Relaxed structures from a DFT study of these cases:
- tricarbonyl(trimethylenemethane)ruthenium adsorbed on a full inhibitor layer of acetic acid (bound by AcOH + OH* → C2H3O2* + H2O; 4.5 per nm²) on hydroxylated monoclinic ZrO2(-111), with 4.5 bridging OH per nm²
- the reaction [C2H3O2]* + Ru(tmm)(CO)3 → [C2H3O2]Ru(tmm)(CO)2* + CO (Ru(tmm)(CO)3 = tricarbonyl(trimethylenemethane)ruthenium) at a full inhibitor layer of acetic acid (bound by AcOH + OH* → C2H3O2* + H2O; 4.5 per nm²) on hydroxylated monoclinic ZrO2(-111), with 4.5 bridging OH per nm²
- the reaction Ru(tmm)(CO)3 → Ru(tmm)(CO)2* + CO (Ru(tmm)(CO)3 = tricarbonyl(trimethylenemethane)ruthenium) at a full inhibitor layer of acetic acid (bound by AcOH + OH* → C2H3O2* + H2O; 4.5 per nm²) on hydroxylated monoclinic ZrO2(-111), with 4.5 bridging OH per nm²
- tricarbonyl(trimethylenemethane)ruthenium adsorbed on a full inhibitor layer of acetic acid (bound by AcOH + OH* → C2H3O2* + H2O; 4.5 per nm²), less one molecule per cell, on hydroxylated monoclinic ZrO2(-111), with 4.5 bridging OH per nm²
- the reaction O-H* + Ru(tmm)(CO)3 → O-Ru(CO)3(tmm·H)* (Ru(tmm)(CO)3 = tricarbonyl(trimethylenemethane)ruthenium) at a full inhibitor layer of acetic acid (bound by AcOH + OH* → C2H3O2* + H2O; 4.5 per nm²), less one molecule per cell, on hydroxylated monoclinic ZrO2(-111), with 4.5 bridging OH per nm²
- the reaction [C2H3O2]* + Ru(tmm)(CO)3 → [C2H3O2]Ru(tmm)(CO)2* + CO (Ru(tmm)(CO)3 = tricarbonyl(trimethylenemethane)ruthenium) at a full inhibitor layer of acetic acid (bound by AcOH + OH* → C2H3O2* + H2O; 4.5 per nm²), less one molecule per cell, on hydroxylated monoclinic ZrO2(-111), with 4.5 bridging OH per nm²
- the reaction Ru(tmm)(CO)3 → Ru(tmm)(CO)2* + CO (Ru(tmm)(CO)3 = tricarbonyl(trimethylenemethane)ruthenium) at a full inhibitor layer of acetic acid (bound by AcOH + OH* → C2H3O2* + H2O; 4.5 per nm²), less one molecule per cell, on hydroxylated monoclinic ZrO2(-111), with 4.5 bridging OH per nm²

They can include metastable forms and reference structures, such as a clean host or a free molecule. Learned potentials proposed many of the starting structures, and made any amorphous part.

A slab (C19H30O87RuZr36), relaxed in r2SCAN+rVV10 with the first 45 atoms held:
173
Lattice="11.9703 0 0 -4.9808 11.1149 0 0 0 30" pbc="T T F"
H 0.136 2.003 6.001
H 6.455 5.707 6.001
H 0.808 9.414 6
H 7.439 2.711 6.131
H 1.79 6.416 6.131
H -3.862 10.115 6.135
O -0.314 2.757 6.399
O 6.005 6.461 6.4
O 0.357 10.167 6.4
O 7.946 3.331 6.665
O 2.297 7.037 6.664
O -3.355 10.739 6.665
O 10.665 0.424 7.316
O 5.014 4.129 7.315
O -0.636 7.834 7.316
O 4.149 0.677 7.63
O 8.146 0.699 7.563
Zr 9.684 2.355 7.648
O -1.501 4.382 7.631
O 2.496 4.404 7.561
Zr 4.033 6.059 7.648
O -3.155 8.109 7.562
O 4.819 8.087 7.63
Zr -1.617 9.764 7.648
Zr 3.741 2.632 8.046
Zr -1.91 6.337 8.046
Zr 4.411 10.042 8.046
Zr 6.226 0.108 8.101
Zr 0.575 3.813 8.1
Zr 6.894 7.518 8.101
O 1.751 2.014 8.175
O 8.07 5.719 8.178
O 2.42 9.424 8.178
Zr 0.501 0.4 8.405
Zr 6.821 4.106 8.405
Zr 1.17 7.811 8.405
O 5.89 2.14 8.743
O 0.24 5.845 8.743
O 6.559 9.55 8.743
O -0.659 2.231 9.026
O 5.661 5.936 9.027
O 0.01 9.641 9.027
O 8.57 3.07 9.241
O 2.919 6.775 9.241
O -2.731 10.48 9.241
O 3.8 3.002 9.987
O -1.846 6.728 9.986
O 4.462 10.426 9.983
O 6.682 0.188 10.322
O 1.028 3.897 10.317
O 7.343 7.602 10.312
O 0.243 0.318 10.542
O 6.566 4.017 10.541
O 0.915 7.725 10.545
Zr 5.553 2.029 10.85
Zr -0.1 5.751 10.871
Zr 6.214 9.452 10.876
O -1.402 4.174 11.042
O 4.25 0.463 11.064
Zr 6.049 6.046 11.144
O 4.911 7.869 11.054
Zr -0.27 2.334 11.16
Zr 8.627 3.544 11.238
Zr 0.407 9.747 11.161
Zr 2.965 7.233 11.265
Zr -2.689 10.939 11.264
O 9.747 1.738 11.412
O 4.091 5.431 11.393
O -1.544 9.147 11.414
Zr 8.452 0.148 11.594
Zr 2.776 3.88 11.572
Zr -2.868 7.594 11.575
O 8.133 5.578 11.839
O 1.815 1.855 11.86
O 2.473 9.257 11.883
O 7.309 1.996 12.1
O 1.641 5.694 12.117
O -3.997 9.402 12.089
O 4.554 2.925 12.445
O 5.189 10.324 12.443
O -1.113 6.64 12.465
O -0.186 2.818 13.18
O 6.116 6.463 13.169
O 0.474 10.204 13.195
O 8.959 3.666 13.43
O 3.299 7.304 13.456
O -2.348 11.028 13.473
O 8.073 0.044 13.701
O 2.458 3.758 13.653
O -3.177 7.501 13.671
Zr 7.853 5.464 13.933
Zr 1.535 1.742 13.953
Zr 2.227 9.118 13.994
O 0.227 0.199 14.125
Zr 7.712 2.062 14.28
O 6.573 3.89 14.29
O 0.885 7.589 14.266
Zr 4.56 3.306 14.392
Zr 2.05 5.717 14.419
Zr -1.116 7.058 14.435
Zr -3.642 9.45 14.432
Zr 5.222 10.749 14.464
O 6.411 8.855 14.587
O 5.78 1.484 14.708
Zr -1.315 3.641 14.708
O 0.061 5.221 14.686
Zr 5.012 7.315 14.719
Zr -0.636 11.014 14.703
O 9.753 1.644 14.775
O 4.151 5.277 14.877
O -1.564 9.095 15.006
O 3.286 1.747 15.104
O -2.387 5.478 15.079
O 3.968 9.156 15.063
O 0.591 2.701 15.749
O 6.882 6.346 15.685
O 1.199 9.964 15.746
O 2.527 6.939 16.25
O 1.997 4.34 16.349
O 7.962 2.662 16.425
O 8.322 7.833 16.513
O -3.835 10.431 16.461
C 1.338 3.329 16.613
C 7.648 6.813 16.636
O 5.917 10.8 16.562
O 10.047 3.382 16.828
O 4.636 7.147 16.908
C 0.905 10.486 16.879
O -0.553 7.172 16.975
O -0.201 11.057 16.991
C 3.433 6.85 17.133
C 7.058 10.68 17.081
C 8.943 2.894 17.192
H 2.802 10.975 17.634
H 7.293 4.989 17.677
H 1.923 1.781 17.903
C 7.634 5.999 17.897
C 1.387 2.731 17.98
C 1.923 10.414 17.963
C -0.591 7.432 18.09
H 2.247 9.379 18.087
H 0.371 2.521 18.314
H 8.618 5.992 18.363
C 3.089 6.342 18.5
C 8.79 2.546 18.648
H 3.482 5.324 18.561
H 6.917 6.456 18.583
C 7.101 10.784 18.583
H 1.899 3.388 18.68
H 2.013 6.307 18.654
H -1.671 10.218 18.718
H 9.194 1.539 18.787
H 11.41 0.455 18.926
H 7.741 2.537 18.939
H -3.305 8.396 18.858
H 1.544 10.819 18.897
H 6.726 9.838 18.982
H -3.864 10.944 18.959
H 9.367 3.227 19.271
H 3.581 6.939 19.266
C -1.367 9.98 19.729
C -2.972 8.196 19.869
Ru -0.771 7.825 19.954
H -0.677 10.674 20.196
H 8.419 7.487 20.448
C -0.837 5.994 20.501
C 1.035 8.191 20.465
C -2.217 9.192 20.561
O -0.91 4.899 20.829
O 2.075 8.48 20.849
C -1.64 8.758 21.797
H -0.96 9.422 22.316
H -2.194 8.065 22.416

A slab (C19H30O87RuZr36), relaxed in r2SCAN+rVV10 with the first 45 atoms held:
173
Lattice="11.9703 0 0 -4.9808 11.1149 0 0 0 30" pbc="T T F"
H 0.136 2.003 6.001
H 6.455 5.707 6.001
H 0.808 9.414 6
H 7.439 2.711 6.131
H 1.79 6.416 6.131
H -3.862 10.115 6.135
O -0.314 2.757 6.399
O 6.005 6.461 6.4
O 0.357 10.167 6.4
O 7.946 3.331 6.665
O 2.297 7.037 6.664
O -3.355 10.739 6.665
O 10.665 0.424 7.316
O 5.014 4.129 7.315
O -0.636 7.834 7.316
O 4.149 0.677 7.63
O 8.146 0.699 7.563
Zr 9.684 2.355 7.648
O -1.501 4.382 7.631
O 2.496 4.404 7.561
Zr 4.033 6.059 7.648
O -3.155 8.109 7.562
O 4.819 8.087 7.63
Zr -1.617 9.764 7.648
Zr 3.741 2.632 8.046
Zr -1.91 6.337 8.046
Zr 4.411 10.042 8.046
Zr 6.226 0.108 8.101
Zr 0.575 3.813 8.1
Zr 6.894 7.518 8.101
O 1.751 2.014 8.175
O 8.07 5.719 8.178
O 2.42 9.424 8.178
Zr 0.501 0.4 8.405
Zr 6.821 4.106 8.405
Zr 1.17 7.811 8.405
O 5.89 2.14 8.743
O 0.24 5.845 8.743
O 6.559 9.55 8.743
O -0.659 2.231 9.026
O 5.661 5.936 9.027
O 0.01 9.641 9.027
O 8.57 3.07 9.241
O 2.919 6.775 9.241
O -2.731 10.48 9.241
O 3.801 3.007 9.987
O -1.843 6.725 9.983
O 4.462 10.429 9.983
O 6.682 0.189 10.322
O 1.028 3.9 10.316
O 7.343 7.599 10.31
O 0.243 0.319 10.542
O 6.565 4.017 10.541
O 0.915 7.725 10.545
Zr 5.552 2.031 10.85
Zr -0.096 5.748 10.87
Zr 6.21 9.453 10.875
O -1.403 4.173 11.036
O 4.248 0.466 11.059
Zr 6.05 6.044 11.146
O 4.912 7.868 11.054
Zr -0.272 2.337 11.162
Zr 8.627 3.545 11.241
Zr 0.406 9.747 11.161
Zr 2.964 7.236 11.267
Zr -2.688 10.944 11.259
O 9.747 1.738 11.42
O 4.092 5.434 11.397
O -1.544 9.147 11.415
Zr 8.448 0.148 11.595
Zr 2.776 3.884 11.575
Zr -2.865 7.586 11.564
O 8.132 5.572 11.843
O 1.813 1.864 11.854
O 2.473 9.258 11.885
O 7.306 2 12.104
O 1.642 5.697 12.119
O -3.993 9.397 12.081
O 4.555 2.931 12.446
O 5.176 10.313 12.44
O -1.108 6.633 12.461
O -0.184 2.846 13.182
O 6.117 6.458 13.172
O 0.486 10.22 13.189
O 8.962 3.668 13.441
O 3.297 7.311 13.46
O -2.346 11.04 13.457
O 8.078 0.052 13.703
O 2.458 3.766 13.658
O -3.18 7.485 13.65
Zr 1.527 1.741 13.944
Zr 7.856 5.466 13.947
O 0.209 0.207 14.039
Zr 2.226 9.128 14
Zr 7.711 2.063 14.286
O 6.574 3.897 14.309
O 0.887 7.595 14.267
Zr 4.558 3.315 14.393
Zr 2.051 5.723 14.429
Zr -1.114 7.06 14.427
Zr -3.63 9.444 14.374
Zr 5.235 10.754 14.459
O 6.412 8.865 14.572
O 5.774 1.493 14.712
Zr -1.308 3.648 14.724
O 0.067 5.23 14.717
Zr 5.013 7.321 14.708
Zr -0.639 11.026 14.692
O 9.767 1.644 14.782
O 4.147 5.289 14.884
O -1.542 9.085 14.938
O 3.284 1.755 15.092
O -2.381 5.482 15.093
O 3.97 9.165 15.067
O 0.607 2.693 15.747
O 6.894 6.375 15.706
O 1.204 9.988 15.753
O 2.484 6.945 16.272
O -3.729 10.52 16.316
O 7.981 2.61 16.424
O 2.018 4.322 16.373
O 8.322 7.945 16.404
C 1.434 3.253 16.588
C 7.606 6.971 16.627
O 6.023 10.798 16.571
O 10.053 3.329 16.862
O 4.606 7.183 16.889
C 0.772 10.337 16.907
C 7.191 10.651 17.018
O -0.324 10.935 16.975
C 3.4 6.929 17.147
O -0.676 7.238 17.078
C 9.007 2.688 17.162
H 2.225 1.581 17.569
C 1.684 2.49 17.848
H 7.745 5.309 17.923
H 2.636 10.282 17.91
C 7.481 6.367 17.988
C 1.598 10.003 18.099
H 9.365 0.925 18.207
C -0.756 7.184 18.22
H 1.584 8.918 18.222
H 0.734 2.191 18.291
H 6.431 6.423 18.283
C 8.992 1.925 18.454
H 2.278 3.069 18.55
C -4.615 10.549 18.509
C 3.056 6.571 18.56
H 3.422 5.554 18.731
H 1.983 6.578 18.721
H 8.117 6.878 18.706
H 7.981 1.834 18.847
H 7.134 9.511 18.774
H -3.593 10.762 18.812
H 9.872 4.638 18.941
H 11.624 0.068 19.036
H 1.215 10.481 18.996
H 0.326 4.53 19.062
H 9.664 2.361 19.19
H 3.565 7.233 19.261
C -2.119 5.054 19.941
C 0.279 4.959 20.055
Ru -0.85 6.888 20.114
H 8.88 5.146 20.412
H 1.206 4.974 20.617
C -2.25 8.113 20.564
C 0.593 7.99 20.713
C -0.961 4.915 20.764
O -3.104 8.799 20.894
O 1.469 8.598 21.13
C -0.986 5.664 21.984
H -1.927 5.772 22.51
H -0.094 5.692 22.597

A slab (C19H30O87RuZr36), relaxed in r2SCAN+rVV10 with the first 45 atoms held:
173
Lattice="11.9703 0 0 -4.9808 11.1149 0 0 0 30" pbc="T T F"
H 0.136 2.003 6.001
H 6.455 5.707 6.001
H 0.808 9.414 6
H 7.439 2.711 6.131
H 1.79 6.416 6.131
H -3.862 10.115 6.135
O -0.314 2.757 6.399
O 6.005 6.461 6.4
O 0.357 10.167 6.4
O 7.946 3.331 6.665
O 2.297 7.037 6.664
O -3.355 10.739 6.665
O 10.665 0.424 7.316
O 5.014 4.129 7.315
O -0.636 7.834 7.316
O 4.149 0.677 7.63
O 8.146 0.699 7.563
Zr 9.684 2.355 7.648
O -1.501 4.382 7.631
O 2.496 4.404 7.561
Zr 4.033 6.059 7.648
O -3.155 8.109 7.562
O 4.819 8.087 7.63
Zr -1.617 9.764 7.648
Zr 3.741 2.632 8.046
Zr -1.91 6.337 8.046
Zr 4.411 10.042 8.046
Zr 6.226 0.108 8.101
Zr 0.575 3.813 8.1
Zr 6.894 7.518 8.101
O 1.751 2.014 8.175
O 8.07 5.719 8.178
O 2.42 9.424 8.178
Zr 0.501 0.4 8.405
Zr 6.821 4.106 8.405
Zr 1.17 7.811 8.405
O 5.89 2.14 8.743
O 0.24 5.845 8.743
O 6.559 9.55 8.743
O -0.659 2.231 9.026
O 5.661 5.936 9.027
O 0.01 9.641 9.027
O 8.57 3.07 9.241
O 2.919 6.775 9.241
O -2.731 10.48 9.241
O 3.8 3.002 9.986
O -1.847 6.728 9.986
O 4.462 10.427 9.983
O 6.682 0.187 10.322
O 1.028 3.896 10.317
O 7.343 7.601 10.312
O 0.244 0.319 10.542
O 6.566 4.017 10.541
O 0.915 7.725 10.545
Zr 5.552 2.029 10.85
Zr -0.101 5.751 10.872
Zr 6.215 9.452 10.876
O -1.401 4.174 11.043
O 4.25 0.463 11.064
Zr 6.049 6.046 11.144
O 4.911 7.87 11.054
Zr -0.27 2.334 11.16
Zr 8.627 3.544 11.238
Zr 0.407 9.747 11.16
Zr 2.965 7.233 11.265
Zr -2.689 10.938 11.265
O 9.747 1.738 11.412
O 4.091 5.431 11.393
O -1.544 9.147 11.413
Zr 8.452 0.148 11.593
Zr 2.776 3.88 11.572
Zr -2.868 7.595 11.576
O 8.134 5.578 11.839
O 1.815 1.854 11.861
O 2.473 9.257 11.882
O 7.309 1.996 12.099
O 1.641 5.694 12.116
O -3.997 9.402 12.088
O 4.553 2.924 12.444
O 5.191 10.324 12.442
O -1.113 6.64 12.466
O -0.185 2.817 13.181
O 6.116 6.463 13.167
O 0.474 10.204 13.195
O 8.96 3.666 13.43
O 3.299 7.304 13.454
O -2.348 11.027 13.475
O 8.074 0.044 13.699
O 2.458 3.758 13.653
O -3.176 7.501 13.672
Zr 7.853 5.463 13.933
Zr 1.536 1.741 13.954
Zr 2.227 9.118 13.994
O 0.23 0.197 14.131
Zr 7.712 2.061 14.279
O 6.572 3.89 14.285
O 0.884 7.59 14.266
Zr 4.56 3.307 14.391
Zr 2.049 5.718 14.419
Zr -1.117 7.058 14.437
Zr -3.641 9.448 14.44
Zr 5.223 10.749 14.463
O 6.411 8.854 14.586
O 5.779 1.485 14.708
Zr -1.315 3.64 14.711
O 0.061 5.222 14.688
Zr 5.012 7.314 14.718
Zr -0.634 11.016 14.703
O 9.754 1.643 14.774
O 4.152 5.277 14.876
O -1.562 9.094 15.01
O 3.286 1.747 15.105
O -2.388 5.477 15.08
O 3.969 9.156 15.062
O 6.881 6.345 15.682
O 1.204 9.968 15.742
O 0.596 2.704 15.751
O 2.527 6.947 16.244
O 2.001 4.347 16.345
O 7.964 2.668 16.414
O 8.323 7.833 16.505
O -3.841 10.428 16.47
C 1.355 3.328 16.609
C 7.65 6.812 16.631
O 5.91 10.796 16.562
O 10.05 3.372 16.832
O 4.635 7.151 16.907
C 0.894 10.454 16.887
O -0.562 7.167 17.001
O -0.204 11.041 16.996
C 3.43 6.865 17.132
C 7.05 10.684 17.085
C 8.946 2.876 17.187
H 7.327 4.978 17.66
H 2.845 10.682 17.661
H 1.954 1.76 17.867
C 7.641 5.994 17.888
C 1.434 2.716 17.968
C 1.877 10.3 17.995
C -0.626 7.406 18.121
H 2.016 9.234 18.187
H 0.425 2.516 18.327
H 8.616 6.009 18.37
C 3.075 6.382 18.505
C 8.791 2.489 18.631
H 3.476 5.37 18.594
H 1.998 6.342 18.648
H 6.9 6.43 18.564
C 7.089 10.81 18.586
H 9.144 1.458 18.728
H 1.973 3.359 18.659
H -1.649 10.213 18.745
H -3.334 8.427 18.832
H 11.408 0.496 18.911
H 7.746 2.519 18.931
H 1.548 10.806 18.898
H 6.697 9.877 18.998
H -3.875 10.961 18.964
H 9.405 3.119 19.272
H 3.554 6.999 19.264
C -3.029 8.214 19.849
C -1.375 9.957 19.761
Ru -0.842 7.785 19.986
H -0.68 10.628 20.252
H 8.328 7.52 20.412
C -0.967 5.955 20.523
C 0.958 8.102 20.547
C -2.266 9.186 20.566
O -1.073 4.862 20.85
O 1.995 8.364 20.958
C -1.731 8.728 21.812
H -2.32 8.046 22.412
H -1.049 9.371 22.354

A slab (C12H24O84Zr36), relaxed in r2SCAN+rVV10 with the first 45 atoms held:
156
Lattice="11.9703 0 0 -4.9808 11.1149 0 0 0 27.5" pbc="T T F"
H 0.136 2.003 6.001
H 6.455 5.707 6.001
H 0.808 9.414 6
H 7.439 2.711 6.131
H 1.79 6.416 6.131
H -3.862 10.115 6.135
O -0.314 2.757 6.399
O 6.005 6.461 6.4
O 0.357 10.167 6.4
O 7.946 3.331 6.665
O 2.297 7.037 6.664
O -3.355 10.739 6.665
O 10.665 0.424 7.316
O 5.014 4.129 7.315
O -0.636 7.834 7.316
O 4.149 0.677 7.63
O 8.146 0.699 7.563
Zr 9.684 2.355 7.648
O -1.501 4.382 7.631
O 2.496 4.404 7.561
Zr 4.033 6.059 7.648
O -3.155 8.109 7.562
O 4.819 8.087 7.63
Zr -1.617 9.764 7.647
Zr 3.741 2.632 8.046
Zr -1.91 6.337 8.046
Zr 4.411 10.042 8.046
Zr 6.226 0.108 8.101
Zr 0.575 3.813 8.1
Zr 6.894 7.518 8.101
O 1.751 2.014 8.175
O 8.07 5.719 8.178
O 2.42 9.424 8.178
Zr 0.501 0.4 8.405
Zr 6.821 4.106 8.405
Zr 1.17 7.811 8.405
O 5.89 2.14 8.743
O 0.24 5.845 8.743
O 6.559 9.55 8.743
O -0.659 2.231 9.026
O 5.661 5.936 9.027
O 0.01 9.641 9.027
O 8.57 3.07 9.241
O 2.919 6.775 9.241
O -2.731 10.48 9.241
O 3.8 3.004 9.987
O -1.844 6.726 9.979
O 4.461 10.431 9.983
O 6.681 0.189 10.323
O 1.03 3.897 10.314
O 7.339 7.6 10.308
O 0.243 0.32 10.541
O 6.565 4.018 10.54
O 0.915 7.725 10.544
Zr 5.553 2.031 10.852
Zr -0.091 5.743 10.859
Zr 6.207 9.455 10.876
O -1.403 4.173 11.033
O 4.249 0.465 11.062
Zr 6.046 6.044 11.149
O 4.911 7.868 11.052
Zr -0.271 2.334 11.163
Zr 8.627 3.546 11.24
Zr 0.406 9.748 11.164
Zr 2.964 7.237 11.268
Zr -2.688 10.944 11.263
O 9.748 1.74 11.422
O 4.091 5.434 11.399
O -1.544 9.146 11.418
Zr 8.448 0.15 11.597
Zr 2.778 3.88 11.575
Zr -2.874 7.59 11.552
O 8.127 5.575 11.843
O 1.815 1.861 11.861
O 2.473 9.258 11.886
O 7.309 2 12.103
O 1.643 5.695 12.116
O -3.996 9.401 12.077
O 4.559 2.932 12.446
O -1.113 6.63 12.438
O 5.175 10.313 12.442
O -0.181 2.85 13.178
O 6.114 6.463 13.18
O 0.487 10.218 13.194
O 8.958 3.675 13.44
O 3.307 7.314 13.46
O -2.343 11.032 13.467
O -3.178 7.491 13.636
O 8.079 0.05 13.706
O 2.463 3.765 13.656
Zr 7.851 5.471 13.949
O 0.209 0.21 14.036
Zr 1.529 1.741 13.954
Zr 2.232 9.129 14.003
O 0.887 7.598 14.243
Zr 7.713 2.063 14.288
O 6.574 3.9 14.312
Zr 4.558 3.313 14.395
Zr 2.055 5.723 14.42
Zr -1.112 7.06 14.382
Zr -3.628 9.44 14.383
Zr 5.237 10.758 14.464
O 6.413 8.867 14.579
O 5.776 1.49 14.707
Zr -1.311 3.651 14.713
O 0.065 5.243 14.714
Zr 5.013 7.32 14.729
Zr -0.636 11.022 14.703
O 9.764 1.65 14.775
O 4.149 5.289 14.886
O -1.525 9.069 14.956
O 3.287 1.756 15.096
O -2.378 5.498 15.081
O 3.976 9.163 15.075
O 0.595 2.711 15.739
O 6.91 6.381 15.73
O 1.218 9.982 15.766
O 2.472 6.967 16.239
O -3.723 10.542 16.314
O 7.959 2.623 16.428
O 2.004 4.34 16.363
O 8.343 7.974 16.369
C 1.357 3.318 16.61
C 7.669 6.975 16.615
O 6.028 10.813 16.568
O 10.034 3.363 16.828
O 4.577 7.164 16.919
C 0.806 10.377 16.913
C -4.773 10.673 17.015
O -0.292 10.971 16.976
C 3.358 6.948 17.146
C 8.957 2.815 17.183
H 2.043 1.765 17.833
H 2.69 9.985 17.825
H 8.039 5.316 17.863
C 1.438 2.669 17.952
C 7.676 6.34 17.97
C 1.646 10.101 18.114
H 0.44 2.371 18.27
H 6.647 6.289 18.332
C -4.613 10.572 18.508
H 9.178 1.285 18.605
C 8.854 2.331 18.603
C 2.945 6.645 18.557
H 1.302 9.163 18.557
H 1.907 3.328 18.679
H 1.862 6.624 18.652
H 8.31 6.894 18.658
H 3.341 5.659 18.81
H 7.116 9.539 18.775
H -3.587 10.77 18.81
H 1.52 10.892 18.851
H 11.636 0.109 19.026
H 7.824 2.371 18.951
H 3.389 7.366 19.244
H 9.514 2.897 19.257

A slab (C12H24O84Zr36), relaxed in r2SCAN+rVV10 with the first 45 atoms held:
156
Lattice="11.9703 0 0 -4.9808 11.1149 0 0 0 27.5" pbc="T T F"
H 0.136 2.003 6.001
H 6.455 5.707 6.001
H 0.808 9.414 6
H 7.439 2.711 6.131
H 1.79 6.416 6.131
H -3.862 10.115 6.135
O -0.314 2.757 6.399
O 6.005 6.461 6.4
O 0.357 10.167 6.4
O 7.946 3.331 6.665
O 2.297 7.037 6.664
O -3.355 10.739 6.665
O 10.665 0.424 7.316
O 5.014 4.129 7.315
O -0.636 7.834 7.316
O 4.149 0.677 7.63
O 8.146 0.699 7.563
Zr 9.684 2.355 7.648
O -1.501 4.382 7.631
O 2.496 4.404 7.561
Zr 4.033 6.059 7.648
O -3.155 8.109 7.562
O 4.819 8.087 7.63
Zr -1.617 9.764 7.647
Zr 3.741 2.632 8.046
Zr -1.91 6.337 8.046
Zr 4.411 10.042 8.046
Zr 6.226 0.108 8.101
Zr 0.575 3.813 8.1
Zr 6.894 7.518 8.101
O 1.751 2.014 8.175
O 8.07 5.719 8.178
O 2.42 9.424 8.178
Zr 0.501 0.4 8.405
Zr 6.821 4.106 8.405
Zr 1.17 7.811 8.405
O 5.89 2.14 8.743
O 0.24 5.845 8.743
O 6.559 9.55 8.743
O -0.659 2.231 9.026
O 5.661 5.936 9.027
O 0.01 9.641 9.027
O 8.57 3.07 9.241
O 2.919 6.775 9.241
O -2.731 10.48 9.241
O 3.801 3.005 9.987
O -1.843 6.726 9.979
O 4.461 10.431 9.983
O 6.682 0.189 10.324
O 1.031 3.896 10.316
O 7.339 7.599 10.309
O 0.243 0.321 10.542
O 6.565 4.018 10.542
O 0.916 7.726 10.545
Zr 5.554 2.031 10.852
Zr -0.09 5.744 10.859
Zr 6.208 9.456 10.876
O -1.403 4.174 11.034
O 4.249 0.465 11.062
O 4.912 7.868 11.052
Zr -0.272 2.334 11.165
Zr 8.627 3.547 11.242
Zr 6.046 6.044 11.15
Zr 0.407 9.748 11.166
Zr 2.965 7.239 11.268
Zr -2.688 10.945 11.263
O 9.748 1.74 11.423
O 4.092 5.434 11.4
O -1.544 9.147 11.419
Zr 8.449 0.149 11.598
Zr 2.778 3.881 11.575
Zr -2.874 7.59 11.552
O 8.127 5.576 11.844
O 1.815 1.861 11.862
O 2.473 9.259 11.887
O 7.308 2 12.104
O 1.642 5.696 12.117
O -3.995 9.4 12.076
O 4.557 2.931 12.447
O -1.115 6.63 12.439
O 5.175 10.313 12.443
O -0.181 2.849 13.181
O 6.115 6.464 13.182
O 0.488 10.221 13.196
O 8.959 3.674 13.441
O 3.307 7.315 13.461
O -2.344 11.032 13.468
O -3.179 7.491 13.638
O 8.079 0.051 13.707
O 2.461 3.766 13.656
Zr 7.852 5.471 13.949
O 0.209 0.207 14.036
Zr 1.529 1.741 13.955
Zr 2.232 9.13 14.004
O 0.887 7.6 14.242
Zr 7.712 2.065 14.289
O 6.574 3.901 14.308
Zr 4.559 3.314 14.396
Zr 2.054 5.725 14.418
Zr -1.112 7.06 14.382
Zr -3.629 9.441 14.383
Zr 5.238 10.758 14.465
O 6.414 8.867 14.579
O 5.777 1.493 14.711
Zr -1.31 3.652 14.717
O 0.065 5.245 14.715
Zr 5.012 7.319 14.731
Zr -0.636 11.022 14.703
O 9.766 1.649 14.778
O 4.149 5.291 14.886
O -1.527 9.069 14.956
O 3.287 1.756 15.096
O -2.378 5.497 15.082
O 3.976 9.165 15.077
O 0.598 2.71 15.742
O 6.908 6.379 15.732
O 1.214 9.982 15.769
O 2.474 6.97 16.236
O -3.721 10.543 16.314
O 7.962 2.634 16.425
O 2.006 4.343 16.363
O 8.341 7.972 16.372
C 1.374 3.31 16.607
C 7.669 6.972 16.617
O 6.03 10.812 16.571
O 10.041 3.362 16.83
O 4.577 7.166 16.922
C 0.799 10.373 16.916
C -4.77 10.672 17.016
O -0.298 10.971 16.977
C 3.358 6.947 17.146
C 8.963 2.811 17.181
H 2.086 1.737 17.788
H 2.676 9.975 17.84
C 1.49 2.642 17.936
H 8.005 5.301 17.863
C 7.675 6.336 17.971
C 1.63 10.087 18.121
H 0.5 2.344 18.28
H 6.649 6.314 18.342
C -4.607 10.569 18.509
H 9.193 1.258 18.569
C 8.865 2.302 18.591
C 2.941 6.632 18.552
H 1.284 9.144 18.551
H 1.981 3.288 18.66
H 1.859 6.641 18.653
H 8.329 6.872 18.654
H 3.305 5.627 18.778
H 7.123 9.534 18.771
H -3.582 10.766 18.811
H 7.836 2.33 18.944
H 1.498 10.869 18.865
H 11.641 0.102 19.031
H 9.524 2.856 19.256
H 3.41 7.322 19.254
